Relaxed crystal structures

Co2NiSi (Fm-3m), relaxed in r2SCAN:
{"group": "Fm-3m", "cell": {"a": 5.535}, "sites": [["Si", "4a", 0, 0, 0], ["Ni", "4b", 0.5, 0.5, 0.5], ["Co", "8c", 0.25, 0.25, 0.25]]}

Ni2CoSi (F-43m), relaxed in r2SCAN:
{"group": "F-43m", "cell": {"a": 5.541}, "sites": [["Si", "4a", 0, 0, 0], ["Ni", "4b", 0.5, 0.5, 0.5], ["Co", "4c", 0.25, 0.25, 0.25], ["Ni", "4d", 0.75, 0.75, 0.75]]}

FeNiSi2 (Fm-3m), relaxed in r2SCAN:
{"group": "Fm-3m", "cell": {"a": 5.58}, "sites": [["Fe", "4a", 0, 0, 0], ["Ni", "4b", 0.5, 0.5, 0.5], ["Si", "8c", 0.25, 0.25, 0.25]]}

FeNiSi2 (Fm-3m), no spin, relaxed in r2SCAN:
{"group": "Fm-3m", "cell": {"a": 5.531}, "sites": [["Fe", "4a", 0, 0, 0], ["Ni", "4b", 0.5, 0.5, 0.5], ["Si", "8c", 0.25, 0.25, 0.25]]}
